Relaxed structures: amorphous SiO2/HfO2 with an oxide layer of 75% Sr and 25% Gd

Each slab has the added oxide between SiO2 below and HfO2 above. Learned potentials melted, quenched and relaxed it. DFT then relaxed only its middle, for up to 12 steps.

A slab (Gd2Hf24O105Si24Sr6), relaxed in r2SCAN:
161
Lattice="10.5 0 0 0 10.5 0 0 0 29" pbc="T T F"
O 4.016 4.548 5.418
O 1.372 5.433 5.537
O 9.2 5.596 5.489
O 5.059 8.904 5.498
O 6.581 5.103 5.624
O 3.246 7.139 5.597
O 7.426 7.683 5.663
O 7.062 10.428 5.736
O 5.934 2.507 5.781
O 8.515 2.015 5.885
O 2.529 9.743 5.876
Si 2.9 5.617 6.005
O 0.161 3.307 6.057
Si 5.436 4.038 6.089
Si 7.759 6.128 6.072
O 0.315 0.647 6.187
Si 0.003 4.905 6.211
Si 3.629 8.592 6.169
Si 6.535 8.962 6.165
Si 7.073 1.446 6.315
Si 9.963 1.967 6.587
Si 1.467 10.311 6.96
O 2.956 5.472 7.63
O 5.168 4.098 7.704
O 7.894 6.068 7.683
O 0.84 8.974 7.679
O 10.377 5.223 7.81
O 3.792 8.636 7.805
O 6.391 8.9 7.803
O 7.075 1.338 7.934
O 2.117 0.875 8.034
O 9.82 1.981 8.207
O 5.305 6.587 8.164
Si 4.356 5.309 8.429
O 8.945 10.008 8.353
O 4.625 1.343 8.513
Si 5.158 8.145 8.546
Si 8.525 1.049 8.719
Si 9.157 5.873 8.662
Si 10.076 8.942 8.819
Si 3.08 1.635 9.041
O 9.602 7.43 8.963
O 2.459 3.069 9.415
O 9.051 5.098 10.049
O 3.831 5.174 9.954
Si 5.1 1.03 10.137
O 4.902 8.076 10.096
O 8.406 1.337 10.272
O 0.072 9.434 10.294
Sr 2.631 9.02 10.419
O 3.431 0.855 10.465
Si 2.597 4.257 10.547
O 5.928 10.221 10.507
O 1.183 5.053 10.778
O 5.728 2.245 10.974
Si 10.106 4.745 11.284
O 10.125 3.113 11.394
Si 5.541 8.868 11.446
Si 9.099 1.895 11.629
O 3.142 3.683 11.95
O 6.814 8.109 11.96
Si 0.025 9.655 11.994
O 9.953 0.685 12.276
O 4.223 9 12.296
O 1.537 9.42 12.362
Si 6.26 2.204 12.562
O 7.898 2.458 12.554
O 9.582 5.463 12.604
O 9.62 8.731 12.909
O 5.623 3.601 13.141
Si 4.087 4.247 13.159
O 4.229 5.815 13.32
O 5.908 0.891 13.355
Gd 8.146 7.28 13.409
Sr 2.73 7.714 13.752
O 3.525 3.692 14.588
Sr 9.459 4.196 14.985
O 7.678 8.723 15.127
O 0.905 5.721 15.226
Sr 9.752 10.304 15.227
O 7.825 6.083 15.331
Gd 6.113 10.376 15.338
O 1.679 9.402 15.407
Sr 5.667 4.971 15.52
O 4.234 8.478 15.531
O 7.799 1.53 15.672
Hf 2.175 4.396 15.836
O 0.861 2.896 15.869
O 4.001 0.488 16.027
Si 3.138 9.589 16.071
O 3.208 5.947 16.935
Hf 7.758 7.49 16.902
Sr 0.825 7.416 17.141
O 9.318 8.79 17.267
O 9.665 0.885 17.439
O 5.908 3.358 17.394
O 6.107 8.689 17.439
O 6.056 0.831 17.507
O 9.417 3.453 17.534
Hf 7.829 1.999 17.59
O 2.727 3.434 17.579
O 6.146 6.152 17.613
O 2.908 8.9 17.596
O 2.342 0.991 17.695
Hf 4.246 1.817 17.782
Hf 0.7 2.138 17.842
Hf 4.468 7.4 17.859
O 8.884 6.209 18.002
O 0.955 5.715 18.764
Hf 5.925 4.591 19.019
Hf 9.636 4.764 19.035
Hf 9.508 9.897 19.023
Hf 2.634 4.765 19.09
Hf 6.151 9.935 19.094
O 7.853 0.693 19.181
Hf 2.327 10.1 19.192
O 4.277 0.543 19.274
O 4.278 5.897 19.299
O 0.634 0.684 19.417
O 4.365 3.299 19.499
O 0.817 3.352 19.497
O 7.733 3.681 19.453
O 4.493 8.512 19.547
O 0.801 8.673 19.467
O 7.799 8.667 19.555
O 2.561 4.539 21.165
O 6.063 4.54 21.164
O 9.561 4.539 21.163
O 2.56 9.791 21.176
O 6.063 9.79 21.174
O 9.559 9.791 21.179
O 2.561 2.01 21.363
O 6.059 2.011 21.364
O 9.559 2.012 21.365
O 2.561 7.265 21.368
O 6.06 7.264 21.367
O 9.561 7.264 21.369
Hf 0.811 3.125 21.645
Hf 4.31 3.124 21.648
Hf 7.809 3.126 21.646
Hf 0.811 8.379 21.661
Hf 4.311 8.377 21.658
Hf 7.811 8.378 21.659
Hf 2.56 0.541 22.758
Hf 6.06 0.539 22.757
Hf 9.559 0.543 22.759
Hf 2.56 5.786 22.75
Hf 6.06 5.787 22.75
Hf 9.56 5.785 22.75
O 0.81 4.491 23.12
O 4.311 4.49 23.121
O 7.813 4.492 23.12
O 0.811 9.745 23.135
O 4.314 9.743 23.132
O 7.808 9.744 23.135
O 0.81 1.687 23.175
O 4.309 1.685 23.178
O 7.808 1.687 23.176
O 0.81 6.931 23.179
O 4.309 6.931 23.18
O 7.808 6.931 23.179

A slab (Gd2Hf24O105Si24Sr6), relaxed in r2SCAN:
161
Lattice="10.5 0 0 0 10.5 0 0 0 29" pbc="T T F"
O 6.726 3.791 5.018
O 4.233 2.712 5.087
O 1.91 1.123 5.477
O 9.252 4.657 5.514
Si 5.255 3.833 5.703
O 4.84 5.424 5.681
O 0.233 6.815 5.831
O 0.331 9.541 5.853
Si 3.357 1.663 6.004
Si 7.985 3.82 6.045
O 4.16 0.255 6.231
O 8.543 8.26 6.306
O 8.288 2.269 6.364
Si 10.364 5.351 6.469
Si 10.164 8.204 6.466
Si 1.011 0.326 6.578
O 1.026 4.237 6.612
O 6.202 9.382 6.705
O 4.175 7.852 6.837
Si 4.406 6.244 7.047
Si 4.647 9.438 7.085
O 10.489 1.35 7.284
O 2.946 2.609 7.285
O 5.408 3.419 7.299
O 7.623 4.59 7.436
O 3.037 5.492 7.438
Si 7.622 9.087 7.359
Si 8.918 1.454 7.602
Si 2.288 4.052 7.613
O 8.337 10.475 7.696
O 1.908 10.267 7.803
O 9.9 5.67 8.001
O 10.433 8.205 8.08
Si 6.268 4.406 8.289
O 5.475 5.844 8.256
O 4.267 9.809 8.626
O 7.386 8.302 8.744
O 8.599 2.178 9
Si 10.288 6.881 9.007
O 1.822 3.93 9.169
Si 2.813 10.414 9.198
O 3.536 1.296 9.735
O 6.38 4.057 9.816
O 0.972 6.274 9.926
O 6.442 1.236 10.134
O 9.254 7.391 10.159
Si 8.069 8.543 10.239
Si 8.06 1.234 10.27
Si 1.239 4.736 10.443
O 2.203 9.525 10.357
O 8.521 10.13 10.377
Si 4.867 1.276 10.744
Sr 4.834 8.25 10.672
O 10.375 4.051 11.051
Si 5.645 4.139 11.293
O 4.787 2.768 11.393
O 4.676 5.459 11.388
O 7.125 8.066 11.413
O 8.916 1.856 11.516
O 4.768 0.005 11.704
O 2.203 4.864 11.704
O 3.134 7.383 12.117
Si 9.913 2.982 12.239
O 6.866 4.358 12.278
Si 3.36 5.804 12.349
Sr 8.637 6.073 12.338
Gd 1.669 8.959 12.533
O 10.027 8.395 12.809
O 0.658 2.205 12.919
O 9.073 3.736 13.352
Sr 8.775 0.041 13.528
O 2.251 0.287 13.512
O 7.006 1.426 13.74
O 3.494 5.519 13.899
O 5.095 3.193 14.039
Sr 4.666 0.862 14.056
Hf 7.132 3.314 14.104
Si 1.319 1.402 14.244
Si 10.041 7.93 14.42
O 9.495 6.43 14.525
O 1.014 8.407 14.907
O 0.079 0.799 15.081
O 6.358 5.247 15.076
O 2.331 2.23 15.243
Hf 4.562 4.623 15.278
O 8.988 8.871 15.276
O 7.846 3.036 15.998
Sr 7.84 6.713 16.332
O 4.301 0.136 16.539
O 4.844 2.974 16.633
Gd 0.149 9.613 16.818
O 3.84 5.606 17.02
Hf 3.205 1.772 17.053
Hf 6.666 3.024 17.505
Sr 10.384 3.233 17.542
O 1.349 1.022 17.743
O 1.144 5.395 17.697
O 6.353 8.214 18.043
O 9.106 8.169 17.98
O 6.527 1.072 18.055
O 6.34 5.013 18.122
Si 2.666 5.075 18.104
O 8.981 5.204 18.07
O 1.214 8.137 18.061
O 2.696 3.444 18.173
Hf 5.1 10.076 18.321
Hf 5.041 6.646 18.604
Hf 10.262 6.639 18.639
O 8.346 2.869 18.828
O 3.762 0.972 18.959
O 4.011 8.47 18.966
O 3.234 6.031 19.333
Hf 7.805 8.47 19.646
O 8.779 10.21 19.62
Hf 7.652 4.876 19.737
Hf 1.884 1.302 19.767
Hf 7.574 1.262 19.833
Hf 2.194 8.149 19.766
O 8.699 6.672 20.062
O 6.236 10.027 20.139
O 0.722 2.772 20.153
O 6.405 3.09 20.228
O 6.157 6.465 20.201
O 1.281 9.958 20.202
O 0.88 6.718 20.26
O 2.202 1.277 21.86
O 7.452 1.28 21.859
O 2.2 4.767 21.861
O 7.451 4.77 21.861
O 2.198 8.268 21.857
O 7.448 8.273 21.855
O 10.171 8.271 22.047
O 4.925 1.27 22.059
O 10.173 1.271 22.053
O 4.922 4.768 22.06
O 10.172 4.77 22.057
O 4.92 8.266 22.053
Hf 0.789 3.021 22.343
Hf 6.039 3.02 22.347
Hf 0.785 6.52 22.34
Hf 6.034 6.518 22.343
Hf 0.786 10.021 22.339
Hf 6.034 10.018 22.341
Hf 3.45 1.267 23.447
Hf 8.7 1.269 23.443
Hf 3.448 4.765 23.448
Hf 8.7 4.77 23.446
Hf 3.447 8.264 23.444
Hf 8.699 8.27 23.439
O 2.155 3.02 23.821
O 7.406 3.023 23.822
O 2.151 6.517 23.816
O 7.404 6.524 23.814
O 2.152 10.021 23.813
O 7.403 10.024 23.812
O 4.598 3.016 23.873
O 9.848 3.018 23.867
O 4.593 6.517 23.871
O 9.844 6.523 23.865
O 4.592 10.012 23.866
O 9.844 10.018 23.864

A slab (Gd2Hf24O105Si24Sr6), relaxed in r2SCAN:
161
Lattice="10.5 0 0 0 10.5 0 0 0 30" pbc="T T F"
O 2.177 1.953 5.319
O 4.917 3.121 5.582
O 10.025 1.533 5.738
O 7.594 2.522 5.834
O 1.139 9.95 5.839
O 7.888 10.375 5.967
Si 1.027 1.058 6.098
Si 3.613 2.255 6.092
O 4.228 0.771 6.266
Si 8.544 1.323 6.382
Si 6.32 3.353 6.419
O 6.665 4.953 6.426
O 7.317 7.693 6.364
O 0.892 7.412 6.578
O 9.104 5.886 6.699
O 3.289 8.769 6.717
O 0.946 4.78 6.92
Si 1.653 8.799 6.887
Si 7.544 6.204 7.006
Si 7.343 9.203 6.967
Si 0.102 6.146 7.228
Si 4.272 9.977 7.236
O 3.107 3.1 7.393
O 5.803 9.532 7.358
O 1.308 1.248 7.703
O 6.145 2.661 7.897
Si 2.081 4.221 7.928
O 8.712 1.345 8.027
O 8.376 9.32 8.247
O 3.034 5.487 8.283
O 1.35 9.315 8.428
O 3.615 0.023 8.621
O 7.179 6.339 8.585
Si 2.012 0.276 8.815
O 10.498 6.438 8.808
Si 8.544 0.18 9.151
O 1.126 3.696 9.201
O 8.958 4.469 9.151
Si 5.465 3.016 9.387
Si 7.639 5.225 9.674
O 4.093 3.853 9.773
Si 3.598 5.402 9.82
O 6.582 4.044 9.922
Si 10.232 3.956 10.032
O 7.304 0.394 10.134
O 9.82 0.201 10.161
O 5.186 1.675 10.202
O 2.004 0.709 10.332
Si 0.698 6.531 10.385
O 4.845 6.193 10.546
O 2.338 6.121 10.553
O 9.558 2.709 10.807
O 0.004 5.185 11.067
O 7.503 6.038 11.099
Si 6.059 0.68 11.155
O 0.6 7.847 11.242
Si 9.766 1.238 11.43
Si 5.978 5.788 11.7
O 5.424 9.857 11.74
Si 2.137 1.075 11.903
Sr 3.556 8.348 11.887
O 0.587 1.348 12.291
O 3.002 2.332 12.28
O 6.465 1.722 12.405
O 8.708 0.584 12.507
O 6.013 4.414 12.488
O 2.446 10.267 12.839
O 5.71 6.884 12.893
Sr 10.358 8.966 13.307
Si 7.729 1.56 13.462
Gd 4.516 3.185 13.553
O 3.709 5.23 13.824
O 8.586 2.833 13.869
Sr 8.052 5.135 13.891
Si 4.669 6.43 14.208
O 8.632 7.509 14.286
Sr 6.53 8.959 14.339
O 4.015 7.886 14.402
O 4.309 1.12 14.559
O 0.436 0.261 14.772
O 7.183 0.788 14.765
Hf 2.346 0.518 14.865
O 5.673 6.123 15.48
O 5.699 3.3 15.678
Sr 9.988 2.091 15.843
O 2.065 2.267 15.787
O 0.38 8.191 15.975
Hf 5.485 1.288 16.133
O 8.819 5.313 16.228
Hf 9.13 7.303 16.223
O 2.561 9.634 16.245
O 5.593 9.796 16.515
O 7.948 8.78 16.684
Sr 4.107 7.904 16.915
Si 1.243 9.078 17.033
Hf 5.753 4.78 17.123
O 6.923 1.283 17.603
O 3.985 1.445 17.618
Hf 2.483 3 17.607
O 0.613 3.649 17.585
O 3.878 4.413 17.572
O 0.557 10.387 17.718
Hf 7.027 9.803 18.03
O 1.854 7.984 18.108
O 7.232 3.894 18.226
O 5.727 6.571 18.236
Gd 9.406 4.731 18.349
O 9.356 6.963 18.28
O 8.679 0.406 19.045
O 5.104 9.458 19.161
Hf 7.454 2.157 19.341
Hf 3.91 0.695 19.52
O 2.175 2.099 19.504
Hf 0.117 0.509 19.578
O 9.331 2.774 19.739
O 7.424 8.73 19.702
O 5.506 2.064 19.887
O 2.426 9.912 19.94
Hf 5.724 7.535 19.955
Hf 9.094 7.694 20.093
Hf 1.935 7.987 20.136
O 0.019 9.12 20.227
O 3.755 6.919 20.333
O 7.424 6.349 20.419
O 0.377 6.466 20.389
O 7.336 3.831 21.26
O 3.85 3.914 21.284
O 0.417 3.878 21.398
O 0.345 1.312 21.491
O 3.792 1.325 21.528
O 7.475 1.424 21.511
Hf 2.127 2.879 21.693
Hf 5.578 2.898 21.784
Hf 9.145 2.942 21.824
O 2.096 7.317 22.124
O 5.598 7.316 22.119
O 9.11 7.313 22.123
Hf 0.368 5.779 22.323
Hf 3.868 5.783 22.321
Hf 7.373 5.78 22.321
O 2.117 4.794 22.82
O 5.618 4.796 22.818
O 9.117 4.79 22.828
O 2.101 9.887 22.801
O 5.606 9.889 22.789
O 9.101 9.883 22.803
Hf 0.347 0.486 23.348
Hf 3.848 0.488 23.338
Hf 7.349 0.488 23.349
O 2.107 1.824 23.503
O 5.605 1.824 23.505
O 9.108 1.82 23.521
Hf 2.104 8.219 23.929
Hf 5.604 8.224 23.924
Hf 9.107 8.216 23.931
O 0.358 6.965 24.068
O 3.857 6.969 24.062
O 7.358 6.971 24.059
O 0.353 9.406 24.649
O 3.86 9.41 24.641
O 7.347 9.409 24.649

A slab (Gd2Hf24O105Si24Sr6), relaxed in r2SCAN:
161
Lattice="10.5 0 0 0 10.5 0 0 0 29" pbc="T T F"
O 7.251 0.693 5.274
O 0.292 7.362 5.305
O 4.544 0.043 5.358
O 1.915 9.595 5.43
O 9.718 9.804 5.39
O 3.735 7.748 5.499
O 5.562 2.706 5.748
O 0.119 4.393 5.723
Si 5.759 1.071 5.911
Si 0.486 8.895 5.875
Si 3.477 9.357 5.88
Si 8.717 0.44 6.006
O 9.642 1.796 6.005
O 4.323 5.068 6.005
Si 0.344 5.976 6.202
Si 3.5 6.407 6.461
Si 5.507 4.121 6.62
Si 10.071 3.192 6.717
O 1.92 6.02 6.679
O 6.832 5.11 6.752
O 9.479 6.137 7.131
O 5.866 0.78 7.508
O 8.721 3.647 7.482
O 0.529 8.757 7.509
O 3.595 9.379 7.509
O 8.28 10.356 7.478
Si 8.234 5.179 7.619
O 0.654 3.058 7.933
O 4.152 6.838 7.888
O 6.113 8.684 7.894
O 5.189 3.599 8.128
Si 6.819 10.139 8.161
Si 4.563 8.34 8.313
O 0.574 0.648 8.505
Si 0.458 9.596 8.881
O 9.005 1.884 9.1
Si 0.111 2.043 9.08
O 7.792 5.474 9.119
O 7.04 0.194 9.703
Si 5.188 3.251 9.726
O 9.599 9.11 9.661
O 4.506 8.567 9.916
O 6.785 2.908 9.998
O 1.603 9.299 9.998
Si 7.75 1.625 10.073
O 4.468 1.851 10.196
O 0.542 2.383 10.591
Si 8.27 5.366 10.633
O 4.52 4.333 10.725
O 9.207 6.668 10.83
Si 9.373 8.254 11.005
O 9.296 4.209 11.113
O 8.557 1.684 11.523
Si 4.321 8.901 11.483
Si 9.839 2.755 11.629
O 7.007 5.422 11.592
Si 1.52 9.166 11.638
O 8.064 8.851 11.709
Si 4.438 1.569 11.828
O 0.208 8.213 11.949
O 4.332 10.452 11.903
O 2.888 8.358 12.026
O 2.132 5.248 12.439
O 5.517 8.264 12.381
O 3.102 2.308 12.49
O 1.268 10.487 12.458
Hf 3.705 4.326 12.578
O 5.636 2.16 12.707
Si 7.044 8.479 12.905
O 10.288 2.799 13.144
Si 6.809 5.522 13.206
Sr 0.025 5.77 13.188
O 5.215 5.399 13.515
O 7.475 7.028 13.534
Sr 7.803 1.875 13.949
Gd 1.481 1.497 13.952
O 7.137 9.648 14.01
O 7.589 4.429 14.064
O 3.08 3.865 15.01
Sr 4.896 9.392 15.203
O 0.576 5.094 15.346
O 2.597 10.436 15.294
O 9.757 0.696 15.446
O 10.448 8.162 15.442
Sr 5.638 4.084 15.607
Gd 8.487 9.171 15.793
Si 1.703 4.103 15.863
O 3.134 7.588 15.869
O 6.518 1.899 16.057
O 1.116 2.566 16.091
Hf 1.615 8.907 16.089
O 6.451 7.916 16.216
Hf 10.18 1.396 17.296
Sr 10.198 6.323 17.321
O 2.038 4.821 17.393
O 1.015 10.291 17.535
Sr 3.026 1.367 17.557
O 4.998 5.42 17.578
O 7.938 5.356 17.603
Hf 3.302 6.634 17.62
O 8.45 0.053 17.656
O 5.202 0.166 17.661
O 8.522 7.974 17.712
Hf 6.894 1.412 17.889
Hf 6.686 7.003 17.904
O 8.718 2.604 18.045
O 1.737 7.887 17.989
O 4.599 7.884 18.367
O 0.929 2.38 18.62
O 6.372 3.082 18.901
O 3.446 3.055 19.212
Hf 8.24 4.231 19.162
Hf 1.607 4.01 19.32
Hf 8.562 9.258 19.333
Hf 5.09 9.563 19.325
Hf 4.901 4.368 19.352
Hf 1.18 9.361 19.386
O 10.185 4.939 19.506
O 6.76 8.304 19.487
O 3.161 5.624 19.698
O 10.188 8.121 19.678
O 3.144 10.294 19.662
O 10.153 0.196 19.764
O 6.733 0.331 19.786
O 6.651 5.514 19.82
O 1.431 4.306 21.419
O 4.93 4.304 21.417
O 8.428 4.307 21.42
O 1.432 9.557 21.416
O 4.929 9.553 21.418
O 8.428 9.556 21.415
O 1.431 1.583 21.612
O 4.929 1.58 21.613
O 8.429 1.582 21.611
O 1.429 6.831 21.611
O 4.929 6.829 21.612
O 8.429 6.831 21.612
Hf 3.179 0.466 21.903
Hf 6.679 0.466 21.903
Hf 10.179 0.469 21.899
Hf 3.178 5.715 21.901
Hf 6.678 5.715 21.903
Hf 10.178 5.717 21.903
Hf 1.431 3.052 23.003
Hf 4.93 3.05 23.001
Hf 8.43 3.051 23.003
Hf 1.43 8.302 22.999
Hf 4.93 8.299 23.002
Hf 8.43 8.302 22.999
O 3.179 1.902 23.43
O 6.68 1.901 23.429
O 10.179 1.903 23.427
O 3.18 4.343 23.374
O 6.677 4.342 23.375
O 10.179 4.345 23.376
O 3.178 7.151 23.426
O 6.679 7.151 23.428
O 10.179 7.154 23.427
O 3.179 9.592 23.375
O 6.68 9.593 23.374
O 10.178 9.595 23.369

A slab (Gd2Hf24O105Si24Sr6), relaxed in r2SCAN:
161
Lattice="10.5 0 0 0 10.5 0 0 0 29" pbc="T T F"
O 6.674 5.241 5.189
O 9.338 4.465 5.33
O 5.724 2.921 5.433
O 8.583 6.984 5.419
O 5.652 0.36 5.563
O 3.814 4.537 5.644
O 0.932 2.723 5.706
O 0.122 8.522 5.661
O 7.84 9.416 5.657
Si 8.158 5.497 5.819
O 5.369 8.294 5.809
O 1.144 0.239 5.904
Si 5.435 4.437 5.888
O 3.397 1.702 5.997
O 3.029 6.829 6.025
Si 9.041 8.372 6.075
Si 5.002 1.686 6.179
Si 6.322 9.556 6.223
Si 0.051 3.935 6.284
Si 1.845 1.586 6.406
O 1.177 5.092 6.506
Si 1.333 9.261 6.508
Si 2.759 5.348 6.607
Si 4.019 7.942 6.641
O 2.973 9.179 6.55
O 8.157 5.403 7.446
O 5.596 4.886 7.45
O 5.412 1.902 7.724
O 9.838 3.473 7.678
O 8.956 8.503 7.697
O 6.14 9.698 7.841
O 1.737 1.59 8.026
O 4.577 7.365 8.078
O 0.969 8.95 8.064
O 3.217 5.222 8.19
Si 8.679 4.283 8.497
Si 4.744 5.787 8.503
Si 9.995 9.21 8.709
O 9.903 0.354 8.759
O 7.448 3.324 8.955
Si 6.212 2.287 9.081
Si 0.813 1.108 9.302
Si 6.326 9.838 9.447
O 6.832 0.896 9.69
O 8.976 5.047 9.938
O 5.033 5.953 10.028
O 10.033 8.236 9.974
O 5.101 2.895 10.062
O 0.747 2.365 10.296
O 7.556 9.011 10.265
O 5.04 9.597 10.332
O 1.302 10.386 10.345
Sr 3.21 8.261 10.961
Si 8.869 8.445 11.065
Si 8.448 5.361 11.492
O 3.131 2.086 11.616
Si 4.561 2.874 11.616
O 6.82 5.304 11.638
Si 5.276 5.725 11.636
Si 1.51 2.48 11.789
O 8.735 7.017 11.811
Si 0.691 10.14 11.898
O 4.317 4.454 11.984
O 9.536 9.676 11.953
Sr 6.466 0.13 12.288
O 4.746 6.987 12.44
O 1.337 3.838 12.492
O 0.808 1.129 12.581
O 5.726 2.337 12.569
O 1.5 8.961 12.557
O 8.912 4.423 12.668
O 7.185 9.047 13.949
Sr 2.84 4.967 14.005
O 7.854 1.117 14.112
Gd 7.46 3.365 14.056
Sr 9.873 7.806 14.254
O 0.816 6.088 14.601
O 5.936 4.951 14.822
Si 7.738 10.215 14.954
Sr 10.454 1.4 15.153
Sr 5.746 7.384 15.162
O 4.043 3.159 15.317
O 1.299 3.317 15.473
O 9.209 9.816 15.527
O 9.055 3.382 15.651
Hf 0.079 4.818 15.812
O 8.789 6.292 15.826
O 3.603 6.592 15.774
Si 5.288 3.94 15.934
O 6.592 3.025 16.314
O 6.88 10.252 16.312
Gd 2.689 2.905 17.132
O 1.379 0.938 17.313
O 4.602 4.552 17.344
O 1.658 5.127 17.346
O 1.753 8.324 17.53
O 4.075 1.109 17.608
O 9.092 1.292 17.629
Hf 3.015 6.708 17.564
O 4.256 8.544 17.566
Hf 8.216 3.2 17.657
O 9.681 4.736 17.728
Hf 8.5 6.542 17.738
O 9.589 8.297 17.689
Hf 8.261 9.863 17.76
O 7.011 7.892 17.903
Hf 2.773 10.062 17.985
O 7.196 5.077 18.241
O 6.651 2.743 18.936
O 6.639 10.191 19.012
Hf 0.166 1.31 19.075
Hf 5.332 1.271 19.125
O 1.375 2.991 19.07
Hf 5.509 4.536 19.141
Hf 5.484 8.442 19.077
Hf 0.557 4.823 19.204
Hf 0.436 8.257 19.187
O 4.535 6.485 19.316
O 1.615 6.572 19.427
O 1.444 10.071 19.474
O 4.196 3.017 19.611
O 9.367 2.986 19.576
O 9.516 6.535 19.593
O 4.128 10.003 19.638
O 9.404 10.032 19.573
O 0.093 1.265 21.23
O 5.341 1.257 21.226
O 0.086 4.774 21.227
O 5.335 4.76 21.221
O 0.094 8.279 21.238
O 5.343 8.255 21.229
O 2.812 1.263 21.423
O 8.062 1.264 21.426
O 2.806 4.763 21.414
O 8.058 4.769 21.421
O 2.812 8.266 21.426
O 8.064 8.268 21.433
Hf 3.922 3.014 21.703
Hf 9.172 3.018 21.707
Hf 3.926 6.512 21.704
Hf 9.176 6.518 21.717
Hf 3.928 10.014 21.709
Hf 9.18 10.018 21.721
Hf 1.339 1.267 22.815
Hf 6.588 1.261 22.814
Hf 1.338 4.767 22.811
Hf 6.584 4.762 22.809
Hf 1.344 8.268 22.821
Hf 6.589 8.261 22.817
O 0.038 3.026 23.181
O 2.482 3.017 23.233
O 5.287 3.013 23.18
O 7.729 3.014 23.232
O 0.045 6.522 23.191
O 2.488 6.513 23.232
O 5.291 6.506 23.183
O 7.734 6.511 23.242
O 0.044 10.026 23.201
O 2.487 10.018 23.238
O 5.292 10.01 23.187
O 7.734 10.015 23.244

A slab (Gd2Hf24O105Si24Sr6), relaxed in r2SCAN:
161
Lattice="10.5 0 0 0 10.5 0 0 0 29" pbc="T T F"
O 4.896 7.964 5.249
O 9.456 5.36 5.254
O 6.75 5.894 5.275
O 0.571 7.324 5.55
O 4.37 0.25 5.55
O 1.628 4.806 5.636
O 4.18 5.397 5.707
O 2.514 9.02 5.651
Si 5.356 6.507 5.868
O 6.089 2.103 6.016
O 3.513 2.834 5.995
Si 0.357 5.767 5.989
Si 4.083 9.208 5.974
O 0.042 10.028 6.004
Si 8.049 5.33 6.08
Si 1.043 8.726 6.21
Si 3.06 4.377 6.308
Si 4.574 1.642 6.368
O 7.927 3.803 6.589
O 8.487 1.21 6.785
Si 7.349 2.369 6.997
Si 9.803 0.37 7.208
O 8.207 6.273 7.401
O 5.62 6.753 7.451
O 0.142 5.611 7.61
O 4.476 9.098 7.555
O 1.114 8.47 7.803
O 0.369 1.413 7.912
O 2.906 4.525 7.932
O 4.504 1.344 7.973
O 9.441 9.755 8.336
Si 4.758 7.742 8.389
O 6.78 2.412 8.533
Si 9.351 6.058 8.515
O 3.315 7.041 8.555
Si 0.017 8.71 8.96
Si 2.908 5.596 9.142
Si 5.47 1.721 9.258
O 9.571 7.446 9.314
Si 0.476 1.715 9.524
O 9.327 4.961 9.689
O 5.582 8.17 9.716
O 0.788 3.254 9.783
O 1.462 5.745 9.844
O 5.695 0.318 10.082
O 4.029 5.209 10.219
O 3.407 9.459 10.218
O 1.722 0.948 10.252
O 9.562 1.305 10.251
Si 0.331 4.686 10.316
O 0.743 9.074 10.35
O 4.985 2.795 10.357
Si 4.992 9.438 10.618
Si 2.012 9.956 10.854
Si 4.32 3.992 11.266
Si 9.251 1.361 11.849
O 0.209 4.859 11.886
O 3 3.45 11.951
O 5.213 9 12.138
Sr 7.581 7.921 12.225
O 5.313 4.693 12.356
O 8.465 10.494 12.393
O 8.571 2.66 12.514
O 2.203 9.958 12.456
O 0.163 1.424 12.649
Gd 2.339 1.768 13.069
Si 0.373 5.916 13.114
O 1.741 6.72 13.192
O 9.593 6.927 13.301
Gd 3.358 8.182 13.538
O 7.093 5.998 13.729
Si 5.567 5.376 13.811
O 6.461 0.728 13.895
Si 7.933 0.068 14.002
Hf 9.818 2.736 14.171
O 10.426 4.818 14.291
O 4.708 6.676 14.251
O 3.986 1.68 14.526
O 7.885 9.036 14.501
O 1.192 2.6 14.705
O 9.035 0.906 14.891
Hf 8.696 5.713 14.932
Si 5.293 0.902 15.002
O 5.395 4.302 15.009
Sr 0.068 9 15.105
O 8.334 3.695 15.308
O 2.424 8.308 15.543
O 4.738 9.928 15.502
O 9.807 6.847 16.093
O 6.06 1.704 16.223
Sr 6.251 8.016 16.291
O 1.571 0.298 16.377
Hf 6.636 3.879 16.492
Sr 2.665 2.532 16.58
O 7.42 5.734 16.628
Hf 3.084 9.692 16.837
Sr 2.469 6.356 17.103
Sr 9.696 1.399 17.824
O 0.811 3.261 17.837
O 4.862 3.366 17.833
O 4.162 7.993 17.756
O 7.631 2.982 18.035
O 8.005 8.206 17.969
Hf 9.35 6.79 18.057
O 0.683 7.647 18.057
O 4.608 0.071 18.237
Hf 5.993 1.454 18.293
O 7.476 0.259 18.552
O 2.367 9.817 18.799
O 2.721 4.974 19.107
O 9.424 5.07 19.065
O 9.89 10.087 19.398
Hf 4.211 8.897 19.53
Hf 1.044 3.806 19.628
O 6.185 4.942 19.617
Hf 0.886 8.822 19.645
Hf 4.398 4.031 19.714
Hf 8.03 9.231 19.681
Hf 7.924 3.957 19.778
O 2.655 2.618 20.032
O 9.527 7.634 20.027
O 6.115 8.432 20.016
O 6.015 2.364 20.065
O 9.651 2.665 20.056
O 2.667 7.7 20.099
O 0.875 0.563 21.596
O 4.385 0.563 21.597
O 7.876 0.561 21.6
O 0.875 5.813 21.596
O 4.382 5.814 21.598
O 7.876 5.811 21.6
O 0.874 3.087 21.789
O 4.377 3.088 21.791
O 7.874 3.086 21.797
O 0.877 8.338 21.788
O 4.379 8.338 21.792
O 7.877 8.337 21.794
Hf 2.627 1.974 22.08
Hf 6.126 1.971 22.085
Hf 9.624 1.971 22.083
Hf 2.627 7.224 22.08
Hf 6.128 7.221 22.084
Hf 9.626 7.223 22.082
Hf 0.876 4.558 23.178
Hf 4.377 4.557 23.18
Hf 7.875 4.557 23.183
Hf 0.878 9.808 23.179
Hf 4.38 9.808 23.181
Hf 7.879 9.807 23.183
O 2.628 0.6 23.549
O 2.625 5.85 23.55
O 6.127 0.598 23.559
O 9.627 0.6 23.555
O 2.625 3.41 23.604
O 6.123 3.407 23.61
O 9.627 3.409 23.608
O 6.126 5.848 23.557
O 9.625 5.85 23.554
O 2.627 8.66 23.605
O 6.128 8.657 23.61
O 9.63 8.659 23.606
